Relaxed structures: I4/mmm ZrAl3(001) on Ia-3 In2O3(110)

9 cells of ZrAl3(001) on 2 of In2O3(110), with [2-10] along [1-1-1]; the film is strained by +3.8% and −2.2% in the plane and −0.4% along its normal. The learned potential PET-MAD placed the film on the substrate, for up to three pairs of terminations. DFT then relaxed up to 6 Å on each side of the interface, with the rest of the substrate held and the rest of the film rigid, and the same atoms of each slab alone.

The interface (108 Al, 96 In, 144 O and 36 Zr atoms), relaxed in r2SCAN+rVV10:
384
Lattice="8.7904 0 0 2.9301 16.5754 0 0 0 50.4" pbc="T T F"
O 5.238 4.043 6.709
O 2.308 12.331 6.709
O 7.971 2.082 6.767
O 5.041 10.369 6.767
O 3.271 1.745 6.939
O 2.666 6.654 6.938
O 9.131 10.033 6.939
O 8.526 14.941 6.938
In 1.256 2.319 7.007
In 7.116 10.606 7.007
In 7.335 4.167 7.129
In 10.249 8.286 7.121
In 4.405 12.454 7.129
In 7.319 16.573 7.121
O 9.505 4.318 7.221
O 6.776 6.248 7.241
O 6.575 12.606 7.221
O 3.846 14.536 7.241
In 4.649 6.015 7.298
In 10.509 14.303 7.298
In 4.574 2.972 8.45
In 10.434 11.259 8.45
O 9.209 7.234 8.636
O 6.278 15.522 8.636
O 5.415 0.959 8.694
O 0.979 1.196 8.731
In 1.667 5.467 8.711
O 2.485 9.247 8.694
O 6.839 9.484 8.731
In 7.527 13.754 8.711
In 7.533 1.316 8.785
In 4.603 9.604 8.785
O 3.728 4.884 8.94
O 4.901 7.501 8.934
O 9.589 13.172 8.94
O 10.761 15.788 8.934
O 6.699 3.355 9.016
In 7.112 7.342 9.031
O 3.769 11.643 9.016
In 4.182 15.63 9.031
O 0.862 4.142 10.23
O 6.722 12.43 10.23
O 3.621 2.295 10.29
O 9.481 10.582 10.29
In 4.191 0.141 10.367
In 10.051 8.429 10.367
O 6.532 5.861 10.534
O 3.602 14.149 10.534
In 1.471 2.06 10.628
In 4.378 6.213 10.594
O 2.234 6.554 10.63
In 7.332 10.348 10.628
In 10.238 14.5 10.594
O 8.094 14.841 10.63
In 7.536 3.996 10.844
In 4.606 12.284 10.844
O 8.112 1.843 10.862
O 7.958 8.263 10.915
O 5.182 10.131 10.862
O 5.028 16.551 10.915
In 1.661 5.041 12.135
In 7.522 13.329 12.135
O 5.007 0.755 12.216
O 5.007 7.531 12.213
O 2.077 9.043 12.216
O 10.867 15.818 12.213
O 3.887 4.938 12.276
O 9.748 13.225 12.276
In 4.199 2.83 12.376
In 7.129 6.974 12.376
In 10.059 11.118 12.376
In 4.199 15.262 12.376
O 1.973 2.9 12.536
O 6.29 3.239 12.476
O 8.361 5.159 12.54
O 7.833 11.188 12.536
O 3.36 11.527 12.476
O 5.431 13.447 12.54
In 7.129 1.175 12.617
In 4.199 9.463 12.617
O 8.1 8.175 13.847
O 5.17 16.462 13.847
O 1.973 6.181 13.911
In 4.199 6.355 13.93
O 7.833 14.469 13.911
In 10.059 14.642 13.93
O 8.361 2.224 14.107
O 5.431 10.512 14.107
In 4.395 0 14.17
In 7.325 4.144 14.17
O 6.29 6.064 14.234
In 1.465 8.288 14.17
In 4.395 12.431 14.17
O 3.36 14.351 14.234
In 1.661 1.933 14.411
O 3.887 2.107 14.43
In 7.522 10.221 14.411
O 9.748 10.394 14.43
O 6.55 0.113 14.494
O 3.62 8.401 14.494
In 7.522 7.113 15.724
In 4.592 15.4 15.724
O 6.29 3.129 15.801
O 3.887 5.387 15.805
O 3.36 11.416 15.801
O 9.748 13.675 15.805
O 8.361 5.049 15.865
O 5.431 13.336 15.865
In 7.522 1.314 15.965
In 1.661 5.458 15.965
In 4.592 9.601 15.965
In 7.522 13.745 15.965
O 0.853 0.757 16.128
O 1.973 3.35 16.064
O 9.644 7.533 16.124
O 6.713 9.045 16.128
O 7.833 11.638 16.064
O 6.713 15.82 16.124
In 4.199 3.247 16.205
In 10.059 11.534 16.205
O 3.783 8.286 17.436
O 9.644 16.573 17.436
In 7.129 4.283 17.518
O 6.55 6.439 17.5
In 4.199 12.57 17.518
O 3.62 14.727 17.5
O 3.62 1.735 17.695
O 9.481 10.023 17.695
In 1.465 2.072 17.759
O 8.1 2.408 17.823
In 4.395 6.216 17.759
In 7.325 10.36 17.759
O 5.17 10.696 17.823
In 10.256 14.503 17.759
O 2.24 5.992 18.019
In 1.661 8.149 18
O 8.1 14.28 18.019
In 7.522 16.436 18
O 5.007 4.146 18.082
O 10.867 12.434 18.082
In 7.522 0.897 19.313
In 4.592 9.185 19.313
O 2.077 3.387 19.39
O 7.937 4.899 19.394
O 7.937 11.675 19.39
O 5.007 13.186 19.394
O 0.957 0.794 19.454
O 6.818 9.082 19.454
In 4.199 2.83 19.553
In 7.129 6.974 19.553
In 10.059 11.118 19.553
In 4.199 15.262 19.553
O 5.431 1.015 19.717
O 4.903 7.044 19.713
O 9.22 7.383 19.653
O 2.501 9.303 19.717
O 10.763 15.332 19.713
O 6.29 15.671 19.653
In 1.269 5.319 19.794
In 7.129 13.606 19.794
O 5.17 4.031 21.024
O 2.24 12.319 21.024
O 7.833 2.037 21.088
In 1.269 2.211 21.107
O 4.903 10.325 21.088
In 7.129 10.499 21.107
In 4.395 0 21.348
In 7.325 4.144 21.348
O 2.501 6.368 21.284
In 1.465 8.288 21.348
In 4.395 12.431 21.348
O 8.361 14.655 21.284
O 3.36 1.92 21.411
O 9.22 10.208 21.411
In 4.592 6.077 21.588
O 6.818 6.25 21.607
In 10.452 14.364 21.588
O 3.887 14.538 21.607
O 9.481 4.257 21.671
O 6.551 12.545 21.671
In 4.577 2.964 22.878
In 10.439 11.25 22.887
O 0.949 1.271 22.986
O 9.226 7.257 22.968
O 6.803 9.552 22.971
O 6.306 15.54 23.005
O 5.419 0.906 23.064
In 7.509 1.257 23.067
In 1.68 5.459 23.141
O 2.487 9.204 23.058
In 4.572 9.569 23.057
In 7.545 13.746 23.142
O 6.695 3.384 23.275
O 3.783 4.888 23.277
In 7.147 7.412 23.336
O 4.933 7.473 23.293
O 3.77 11.677 23.265
O 10.796 15.725 23.337
O 9.658 13.161 23.37
In 4.206 15.693 23.355
In 4.198 0.12 24.709
O 3.59 2.233 24.68
In 10.037 8.402 24.666
O 9.421 10.528 24.676
O 0.813 4.247 24.785
O 6.668 12.524 24.775
O 6.684 5.938 24.934
In 4.473 6.173 24.94
O 2.311 6.638 24.946
In 7.263 10.391 24.917
In 1.424 2.102 24.952
O 3.72 14.197 24.998
O 8.236 14.911 24.962
O 8.063 1.806 25.093
In 7.499 4.004 25.093
O 5.134 10.08 25.091
In 4.552 12.262 25.105
In 10.325 14.376 25.06
O 2.074 0.055 25.189
O 7.935 8.349 25.18
O 3.789 4.782 26.255
In 1.777 5.175 26.549
O 3.123 11.478 26.453
In 7.492 13.581 26.541
In 4.146 2.812 26.639
O 6.256 3.324 26.644
In 7.266 7.101 26.709
In 4.133 9.334 26.73
In 9.807 10.859 26.727
O 9.595 12.982 26.735
In 4.327 15.382 26.727
O 4.933 0.702 26.811
In 7.135 1.084 26.777
O 5.097 7.335 26.846
O 1.951 8.892 26.81
O 10.886 15.593 26.868
O 1.655 2.785 27.035
O 7.586 10.96 27.041
O 4.886 13.117 27.543
O 7.868 5.08 27.562
Al 3.558 12.062 28.11
Al 6.588 4.011 28.3
Al 9.883 12.853 28.648
Al 4.619 0.706 28.67
Al 1.178 2.425 28.724
Al 5.089 7.233 28.713
Al 1.858 8.761 28.686
Al 10.905 15.361 28.743
Al 7.126 10.838 28.767
Al 8.937 5.345 28.98
Al 2.672 6.195 29.022
Al 7.949 8.144 29.045
Al 5.848 13.619 28.984
Al 8.234 14.736 29.032
Al 4.98 16.309 29.085
Al 7.387 1.585 29.239
Al 3.865 3.437 29.191
Al 4.497 9.884 29.194
Zr 2.49 10.983 30.826
Al 7.113 6.242 30.912
Al 8.756 9.963 30.92
Al 0.261 0.686 31.025
Zr 8.117 3.496 31.048
Al 1.919 4.393 30.96
Zr 4.529 5.356 31.023
Al 3.516 8.13 30.983
Al 5.143 11.806 30.983
Zr 7.773 12.698 31.002
Zr 2.87 1.615 31.077
Al 5.496 2.555 31.072
Zr 9.707 7.186 31.076
Zr 6.176 8.993 31.096
Zr 4.098 14.547 31.132
Al 6.708 15.444 31.088
Zr 9.321 16.386 31.109
Al 10.319 13.685 31.186
Al 4.654 0.752 33.125
Al 7.255 1.664 33.122
Al 1.082 2.576 33.103
Al 3.69 3.507 33.106
Al 6.292 4.415 33.087
Al 8.892 5.339 33.099
Al 2.713 6.266 33.101
Al 5.32 7.173 33.096
Al 7.931 8.109 33.118
Al 1.732 9.074 33.063
Al 4.316 9.975 33.065
Al 6.945 10.879 33.09
Al 9.541 11.772 33.079
Al 3.347 12.675 33.086
Al 5.95 13.606 33.102
Al 8.545 14.537 33.132
Al 11.148 15.481 33.137
Al 4.974 16.387 33.137
Zr 2.865 1.66 35.127
Zr 8.075 3.502 35.127
Zr 4.493 5.344 35.127
Zr 9.702 7.185 35.127
Zr 6.121 9.027 35.127
Zr 2.54 10.869 35.127
Zr 7.749 12.71 35.127
Zr 4.168 14.552 35.127
Zr 9.377 16.394 35.127
Al 0.26 0.74 35.247
Al 5.469 2.582 35.247
Al 1.888 4.423 35.247
Al 7.097 6.265 35.247
Al 3.516 8.107 35.247
Al 8.725 9.948 35.247
Al 5.144 11.79 35.247
Al 10.353 13.632 35.247
Al 6.771 15.473 35.247
Al 4.655 0.74 37.376
Al 7.262 1.663 37.375
Al 1.074 2.582 37.376
Al 3.681 3.505 37.375
Al 6.283 4.424 37.376
Al 8.89 5.347 37.375
Al 2.702 6.266 37.376
Al 5.309 7.189 37.375
Al 7.911 8.107 37.376
Al 1.728 9.03 37.375
Al 4.329 9.949 37.376
Al 6.937 10.872 37.375
Al 9.539 11.791 37.376
Al 3.356 12.714 37.375
Al 5.957 13.632 37.376
Al 8.565 14.555 37.375
Al 11.166 15.474 37.376
Al 4.983 16.397 37.375
Al 2.865 1.659 39.456
Al 8.075 3.501 39.456
Al 4.493 5.343 39.456
Al 9.702 7.184 39.456
Al 6.121 9.026 39.456
Al 2.54 10.868 39.456
Al 7.749 12.71 39.456
Al 4.168 14.551 39.456
Al 9.377 16.393 39.456
Zr 0.263 0.738 39.623
Zr 5.472 2.579 39.623
Zr 1.891 4.421 39.623
Zr 7.1 6.263 39.623
Zr 3.518 8.104 39.623
Zr 8.728 9.946 39.623
Zr 5.146 11.788 39.623
Zr 10.355 13.63 39.623
Zr 6.774 15.471 39.623
Al 4.656 0.738 41.634
Al 7.257 1.659 41.634
Al 1.075 2.579 41.634
Al 3.676 3.501 41.634
Al 6.284 4.421 41.634
Al 8.885 5.342 41.634
Al 2.703 6.263 41.634
Al 5.304 7.184 41.634
Al 7.912 8.105 41.634
Al 1.723 9.026 41.634
Al 4.331 9.946 41.634
Al 6.932 10.867 41.634
Al 9.54 11.788 41.634
Al 3.351 12.709 41.634
Al 5.959 13.63 41.634
Al 8.56 14.551 41.634
Al 11.168 15.472 41.634
Al 4.978 16.392 41.634
Zr 0.256 0.735 43.576
Zr 5.465 2.577 43.576
Zr 1.883 4.419 43.576
Zr 7.092 6.26 43.576
Zr 3.511 8.102 43.576
Zr 8.72 9.944 43.576
Zr 5.139 11.785 43.576
Zr 10.348 13.627 43.576
Zr 6.767 15.469 43.576
Al 2.861 1.658 43.765
Al 8.07 3.5 43.765
Al 4.489 5.341 43.765
Al 9.698 7.183 43.765
Al 6.116 9.025 43.765
Al 2.535 10.867 43.765
Al 7.744 12.708 43.765
Al 4.163 14.55 43.765
Al 9.372 16.392 43.765

The strained slab of I4/mmm ZrAl3(001) alone (108 Al and 36 Zr atoms), relaxed in r2SCAN+rVV10:
144
Lattice="8.7904 0 0 2.9301 16.5754 0 0 0 28" pbc="T T F"
Al 4.697 0.735 6.583
Al 7.302 1.655 6.584
Al 1.116 2.577 6.583
Al 3.721 3.497 6.584
Al 6.325 4.419 6.583
Al 8.93 5.339 6.584
Al 2.744 6.261 6.583
Al 5.349 7.18 6.584
Al 7.953 8.102 6.583
Al 1.768 9.022 6.584
Al 4.372 9.944 6.583
Al 6.977 10.864 6.584
Al 9.581 11.786 6.583
Al 3.395 12.706 6.584
Al 6 13.627 6.583
Al 8.604 14.547 6.584
Al 11.209 15.469 6.583
Al 5.023 16.389 6.584
Al 0.302 0.735 8.652
Zr 2.907 1.655 8.726
Al 5.511 2.576 8.652
Zr 8.116 3.497 8.726
Al 1.93 4.418 8.652
Zr 4.535 5.339 8.726
Al 7.139 6.26 8.652
Zr 9.744 7.181 8.726
Al 3.558 8.101 8.652
Zr 6.162 9.022 8.726
Al 8.767 9.943 8.652
Zr 2.581 10.864 8.726
Al 5.186 11.785 8.652
Zr 7.79 12.706 8.726
Al 10.395 13.626 8.652
Zr 4.209 14.547 8.726
Al 6.814 15.468 8.652
Zr 9.418 16.389 8.726
Al 4.698 0.734 10.772
Al 7.303 1.655 10.773
Al 1.117 2.576 10.772
Al 3.721 3.497 10.773
Al 6.326 4.418 10.772
Al 8.93 5.339 10.773
Al 2.745 6.259 10.772
Al 5.349 7.181 10.773
Al 7.954 8.101 10.772
Al 1.768 9.022 10.773
Al 4.372 9.943 10.772
Al 6.977 10.864 10.773
Al 9.582 11.784 10.772
Al 3.396 12.706 10.773
Al 6 13.626 10.772
Al 8.605 14.547 10.773
Al 11.209 15.468 10.772
Al 5.024 16.389 10.773
Zr 2.909 1.655 12.788
Zr 8.118 3.497 12.788
Zr 4.537 5.339 12.788
Zr 9.746 7.18 12.788
Zr 6.165 9.022 12.788
Zr 2.583 10.864 12.788
Zr 7.793 12.706 12.788
Zr 4.211 14.547 12.788
Zr 9.42 16.389 12.788
Al 0.304 0.735 12.909
Al 5.513 2.577 12.909
Al 1.931 4.418 12.909
Al 7.141 6.26 12.909
Al 3.559 8.102 12.909
Al 8.768 9.943 12.909
Al 5.187 11.785 12.909
Al 10.396 13.627 12.909
Al 6.815 15.469 12.909
Al 4.699 0.736 15.037
Al 7.306 1.658 15.036
Al 1.117 2.577 15.037
Al 3.725 3.5 15.036
Al 6.326 4.419 15.037
Al 8.934 5.342 15.036
Al 2.745 6.261 15.037
Al 5.353 7.184 15.036
Al 7.954 8.102 15.037
Al 1.771 9.025 15.036
Al 4.373 9.944 15.037
Al 6.98 10.867 15.036
Al 9.582 11.786 15.037
Al 3.399 12.709 15.036
Al 6.001 13.627 15.037
Al 8.608 14.55 15.036
Al 11.21 15.469 15.037
Al 5.027 16.392 15.036
Al 2.909 1.655 17.118
Al 8.118 3.496 17.118
Al 4.537 5.338 17.118
Al 9.746 7.18 17.118
Al 6.165 9.021 17.118
Al 2.583 10.863 17.118
Al 7.793 12.705 17.118
Al 4.211 14.546 17.118
Al 9.421 16.388 17.118
Zr 0.306 0.733 17.284
Zr 5.515 2.574 17.284
Zr 1.934 4.416 17.284
Zr 7.143 6.258 17.284
Zr 3.562 8.099 17.284
Zr 8.771 9.941 17.284
Zr 5.19 11.783 17.284
Zr 10.399 13.625 17.284
Zr 6.818 15.466 17.284
Al 4.7 0.733 19.295
Al 7.301 1.654 19.295
Al 1.119 2.575 19.295
Al 3.72 3.496 19.295
Al 6.328 4.416 19.295
Al 8.929 5.337 19.295
Al 2.747 6.258 19.295
Al 5.348 7.179 19.295
Al 7.956 8.1 19.295
Al 1.766 9.021 19.295
Al 4.374 9.941 19.295
Al 6.975 10.863 19.295
Al 9.584 11.783 19.295
Al 3.394 12.704 19.295
Al 6.002 13.625 19.295
Al 8.603 14.546 19.295
Al 11.211 15.467 19.295
Al 5.022 16.388 19.295
Zr 0.299 0.73 21.237
Zr 5.508 2.572 21.237
Zr 1.927 4.414 21.237
Zr 7.136 6.255 21.237
Zr 3.555 8.097 21.237
Zr 8.764 9.939 21.237
Zr 5.183 11.78 21.237
Zr 10.392 13.622 21.237
Zr 6.81 15.464 21.237
Al 2.904 1.653 21.426
Al 8.113 3.495 21.426
Al 4.532 5.337 21.426
Al 9.741 7.178 21.426
Al 6.16 9.02 21.426
Al 2.579 10.862 21.426
Al 7.788 12.703 21.426
Al 4.207 14.545 21.426
Al 9.416 16.387 21.426

The interface (108 Al, 96 In, 144 O and 36 Zr atoms), relaxed in r2SCAN+rVV10:
384
Lattice="8.7904 0 0 2.9301 16.5754 0 0 0 50.4" pbc="T T F"
O 0.902 1.306 6.762
O 9.11 7.02 6.754
O 6.762 9.594 6.762
O 6.18 15.307 6.754
O 5.418 1.057 6.863
O 3.664 4.838 6.933
O 2.488 9.345 6.863
O 9.524 13.126 6.933
In 4.798 3.086 6.979
O 6.845 3.385 7.009
In 1.691 5.518 7.028
In 10.658 11.373 6.979
O 3.915 11.672 7.009
In 7.551 13.806 7.028
In 7.545 1.299 7.063
O 5 7.516 7.052
In 4.615 9.586 7.063
O 10.861 15.803 7.052
In 7.106 7.495 7.2
In 4.176 15.783 7.2
O 0.865 4.147 8.343
O 6.725 12.435 8.343
In 4.213 0.156 8.379
In 10.073 8.443 8.379
O 3.604 2.319 8.499
O 9.464 10.607 8.499
O 6.551 5.867 8.631
In 4.423 6.233 8.619
O 3.621 14.155 8.631
In 10.284 14.521 8.619
In 1.469 2.082 8.677
In 7.329 10.369 8.677
O 2.29 6.598 8.774
O 8.15 14.885 8.774
In 7.544 4.022 8.927
In 4.614 12.309 8.927
O 2.134 0.012 9.03
O 7.994 8.3 9.03
O 8.132 1.902 9.06
O 5.202 10.189 9.06
O 5.002 0.757 10.319
In 1.678 5.042 10.264
O 3.889 4.952 10.338
O 5.016 7.529 10.323
O 2.072 9.045 10.319
O 9.749 13.239 10.338
In 7.538 13.329 10.264
O 10.876 15.817 10.323
In 4.196 2.835 10.526
In 7.128 6.976 10.489
In 10.056 11.123 10.526
In 4.197 15.264 10.489
O 6.278 3.258 10.591
O 8.374 5.165 10.64
O 3.348 11.546 10.591
O 5.444 13.452 10.64
O 1.969 2.919 10.653
O 7.829 11.207 10.653
In 7.112 1.171 10.75
In 4.182 9.459 10.75
O 1.973 6.181 12.017
In 4.199 6.355 12.036
O 8.1 8.175 11.953
O 7.833 14.469 12.017
In 10.059 14.642 12.036
O 5.17 16.462 11.953
O 8.361 2.224 12.213
O 5.431 10.512 12.213
In 4.395 0 12.276
In 7.325 4.144 12.276
O 6.29 6.064 12.34
In 1.465 8.288 12.276
In 4.395 12.431 12.276
O 3.36 14.351 12.34
In 1.661 1.933 12.517
O 3.887 2.107 12.536
In 7.522 10.221 12.517
O 9.748 10.394 12.536
O 6.55 0.113 12.6
O 3.62 8.401 12.6
In 7.522 7.113 13.83
In 4.592 15.4 13.83
O 6.29 3.129 13.907
O 3.887 5.387 13.911
O 3.36 11.416 13.907
O 9.748 13.675 13.911
O 8.361 5.049 13.971
O 5.431 13.336 13.971
In 7.522 1.314 14.071
In 1.661 5.458 14.071
In 4.592 9.601 14.071
In 7.522 13.745 14.071
O 0.853 0.757 14.234
O 1.973 3.35 14.17
O 9.644 7.533 14.23
O 6.713 9.045 14.234
O 7.833 11.638 14.17
O 6.713 15.82 14.23
In 4.199 3.247 14.311
In 10.059 11.534 14.311
O 3.783 8.286 15.542
O 9.644 16.573 15.542
In 7.129 4.283 15.624
O 6.55 6.439 15.605
In 4.199 12.57 15.624
O 3.62 14.727 15.605
O 3.62 1.735 15.801
O 9.481 10.023 15.801
In 1.465 2.072 15.865
O 8.1 2.408 15.929
In 4.395 6.216 15.865
In 7.325 10.36 15.865
O 5.17 10.696 15.929
In 10.256 14.503 15.865
O 2.24 5.992 16.125
In 1.661 8.149 16.106
O 8.1 14.28 16.125
In 7.522 16.436 16.106
O 5.007 4.146 16.188
O 10.867 12.434 16.188
In 7.522 0.897 17.419
In 4.592 9.185 17.419
O 2.077 3.387 17.496
O 7.937 4.899 17.5
O 7.937 11.675 17.496
O 5.007 13.186 17.5
O 0.957 0.794 17.56
O 6.818 9.082 17.56
In 4.199 2.83 17.659
In 7.129 6.974 17.659
In 10.059 11.118 17.659
In 4.199 15.262 17.659
O 5.431 1.015 17.823
O 4.903 7.044 17.819
O 9.22 7.383 17.759
O 2.501 9.303 17.823
O 10.763 15.332 17.819
O 6.29 15.671 17.759
In 1.269 5.319 17.9
In 7.129 13.606 17.9
O 5.17 4.031 19.13
O 2.24 12.319 19.13
O 7.833 2.037 19.194
In 1.269 2.211 19.213
O 4.903 10.325 19.194
In 7.129 10.499 19.213
O 2.501 6.368 19.39
O 8.361 14.655 19.39
In 4.395 0 19.454
O 3.36 1.92 19.517
In 7.325 4.144 19.454
In 1.465 8.288 19.454
O 9.22 10.208 19.517
In 4.395 12.431 19.454
In 4.592 6.077 19.694
O 6.818 6.25 19.713
In 10.452 14.364 19.694
O 3.887 14.538 19.713
O 9.481 4.257 19.777
O 6.551 12.545 19.777
In 4.592 2.969 21.007
In 10.452 11.257 21.007
O 5.431 0.905 21.148
O 0.957 1.243 21.088
O 9.22 7.272 21.084
O 2.501 9.192 21.148
O 6.818 9.531 21.088
O 6.29 15.56 21.084
In 7.522 1.314 21.248
In 1.661 5.458 21.248
In 4.592 9.601 21.248
In 7.522 13.745 21.248
O 4.903 7.494 21.348
O 10.763 15.781 21.348
O 6.713 3.389 21.408
O 3.783 4.901 21.411
O 3.783 11.677 21.408
O 9.644 13.189 21.411
In 7.129 7.391 21.489
In 4.199 15.678 21.489
O 0.835 4.141 22.729
O 6.682 12.426 22.719
In 4.189 0.13 22.758
O 3.632 2.281 22.791
In 10.047 8.413 22.767
O 9.485 10.553 22.787
In 1.492 2.065 23.007
O 6.529 5.92 23.033
In 4.388 6.222 23.035
O 2.255 6.569 23.048
In 7.34 10.344 22.999
O 3.62 14.226 23.034
In 10.259 14.508 23.026
O 8.111 14.858 23.047
O 8.14 1.842 23.272
In 7.503 4.032 23.265
O 5.2 10.107 23.291
In 4.569 12.328 23.26
O 2.097 0.014 23.538
O 7.938 8.28 23.487
In 1.629 5.055 24.523
In 7.478 13.339 24.51
O 5.098 0.827 24.594
O 2.139 9.078 24.64
O 9.726 13.141 24.616
O 3.868 4.881 24.661
In 4.286 2.867 24.811
In 10.125 11.128 24.802
O 10.773 15.684 24.825
O 4.911 7.403 24.862
O 7.804 11.163 24.948
O 3.463 11.487 24.947
In 7.183 1.113 24.956
O 1.982 2.872 24.971
O 6.419 3.203 24.998
O 8.307 5.194 24.998
In 7.051 6.977 24.963
In 4.223 9.4 24.984
O 5.371 13.48 25.02
In 4.146 15.291 25.008
O 1.933 6.38 26.046
O 7.867 14.652 26.032
In 4.386 0.002 26.365
In 10.161 8.309 26.437
In 9.912 14.315 26.419
In 3.996 6.104 26.473
O 8.375 1.353 26.636
O 8.012 8.068 26.586
In 4.449 12.441 26.635
In 7.48 4.157 26.653
O 5.311 9.684 26.746
In 7.389 10.325 26.749
O 5.264 16.265 26.739
In 1.656 1.956 26.764
O 4.066 2.13 26.91
O 9.966 10.499 26.881
O 3.271 14.38 26.917
O 6.221 5.939 26.952
O 6.237 0.056 27.564
O 3.382 8.156 27.633
Al 7.704 0.911 28.254
Al 8.254 7.696 28.434
Al 4.762 9.079 28.362
Al 5.499 15.675 28.57
Al 4.245 2.478 28.689
Al 5.904 6.104 28.736
Al 10.142 10.807 28.655
Al 2.996 14.466 28.741
Al 9.451 4.281 28.927
Al 3.215 5.157 28.944
Al 6.537 12.904 28.882
Al 2.203 7.993 29.019
Al 9.19 13.5 28.963
Al 8.233 16.141 29.048
Al 6.827 3.297 29.082
Al 3.897 11.775 29.082
Al 7.47 10.159 29.233
Al 1.561 1.704 29.262
Zr 6.635 8.032 30.822
Al 3.715 16.347 30.815
Al 6.046 1.538 30.945
Al 7.657 5.287 30.89
Al 4.045 7.111 30.909
Al 9.272 9.002 30.943
Zr 3.448 0.668 31
Al 2.453 3.462 31.034
Zr 5.074 4.353 31.009
Zr 1.452 6.195 31.024
Zr 3.095 9.906 31.004
Al 5.691 10.904 30.997
Al 10.945 12.685 30.951
Zr 4.736 13.681 31.015
Al 7.354 14.499 31.05
Zr 8.602 2.54 31.142
Zr 8.348 11.819 31.113
Zr 9.966 15.39 31.084
Al 5.863 6.237 33.03
Al 8.45 7.163 33.024
Al 4.899 8.964 33.017
Al 7.822 0.678 33.085
Al 1.643 1.594 33.085
Al 4.25 2.513 33.059
Al 6.833 3.472 33.091
Al 9.457 4.399 33.095
Al 3.273 5.319 33.069
Al 2.285 8.06 33.053
Al 7.497 9.879 33.053
Al 10.112 10.811 33.073
Al 3.91 11.758 33.07
Al 6.508 12.689 33.093
Al 9.132 13.597 33.111
Al 2.951 14.517 33.075
Al 5.539 15.452 33.071
Al 8.153 16.351 33.087
Zr 3.427 0.699 35.091
Zr 8.637 2.54 35.091
Zr 5.055 4.382 35.091
Zr 1.474 6.224 35.091
Zr 6.683 8.066 35.091
Zr 3.102 9.907 35.091
Zr 8.311 11.749 35.091
Zr 4.73 13.591 35.091
Zr 9.939 15.432 35.091
Al 6.031 1.62 35.211
Al 2.45 3.462 35.211
Al 7.659 5.303 35.211
Al 4.078 7.145 35.211
Al 9.287 8.987 35.211
Al 5.706 10.829 35.211
Al 10.915 12.67 35.211
Al 7.333 14.512 35.211
Al 3.752 16.354 35.211
Al 7.824 0.702 37.339
Al 1.636 1.621 37.34
Al 4.243 2.543 37.339
Al 6.845 3.462 37.34
Al 9.452 4.385 37.339
Al 3.264 5.304 37.34
Al 5.871 6.227 37.339
Al 8.473 7.146 37.34
Al 2.29 8.069 37.339
Al 4.891 8.987 37.34
Al 7.499 9.91 37.339
Al 10.101 10.829 37.34
Al 3.918 11.752 37.339
Al 6.519 12.671 37.34
Al 9.127 13.594 37.339
Al 2.938 14.512 37.34
Al 5.545 15.435 37.339
Al 8.147 16.354 37.34
Al 3.428 0.698 39.42
Al 8.637 2.54 39.42
Al 5.055 4.381 39.42
Al 1.474 6.223 39.42
Al 6.683 8.065 39.42
Al 3.102 9.906 39.42
Al 8.311 11.748 39.42
Al 4.73 13.59 39.42
Al 9.939 15.431 39.42
Zr 6.034 1.618 39.587
Zr 2.453 3.459 39.587
Zr 7.662 5.301 39.587
Zr 4.081 7.143 39.587
Zr 9.29 8.985 39.587
Zr 5.708 10.826 39.587
Zr 10.918 12.668 39.587
Zr 7.336 14.51 39.587
Zr 3.755 16.351 39.587
Al 7.819 0.697 41.598
Al 1.637 1.618 41.598
Al 4.238 2.539 41.598
Al 6.846 3.46 41.598
Al 9.447 4.381 41.598
Al 3.265 5.301 41.598
Al 5.866 6.223 41.598
Al 8.474 7.143 41.598
Al 2.285 8.064 41.598
Al 4.893 8.985 41.598
Al 7.494 9.906 41.598
Al 10.102 10.826 41.598
Al 3.913 11.748 41.598
Al 6.521 12.668 41.598
Al 9.122 13.589 41.598
Al 2.939 14.51 41.598
Al 5.54 15.431 41.598
Al 8.149 16.352 41.598
Zr 6.027 1.615 43.54
Zr 2.446 3.457 43.54
Zr 7.655 5.299 43.54
Zr 4.073 7.141 43.54
Zr 9.282 8.982 43.54
Zr 5.701 10.824 43.54
Zr 10.91 12.666 43.54
Zr 7.329 14.507 43.54
Zr 3.748 16.349 43.54
Al 3.423 0.697 43.729
Al 8.632 2.538 43.729
Al 5.051 4.38 43.729
Al 1.469 6.222 43.729
Al 6.678 8.063 43.729
Al 3.097 9.905 43.729
Al 8.306 11.747 43.729
Al 4.725 13.589 43.729
Al 9.934 15.43 43.729
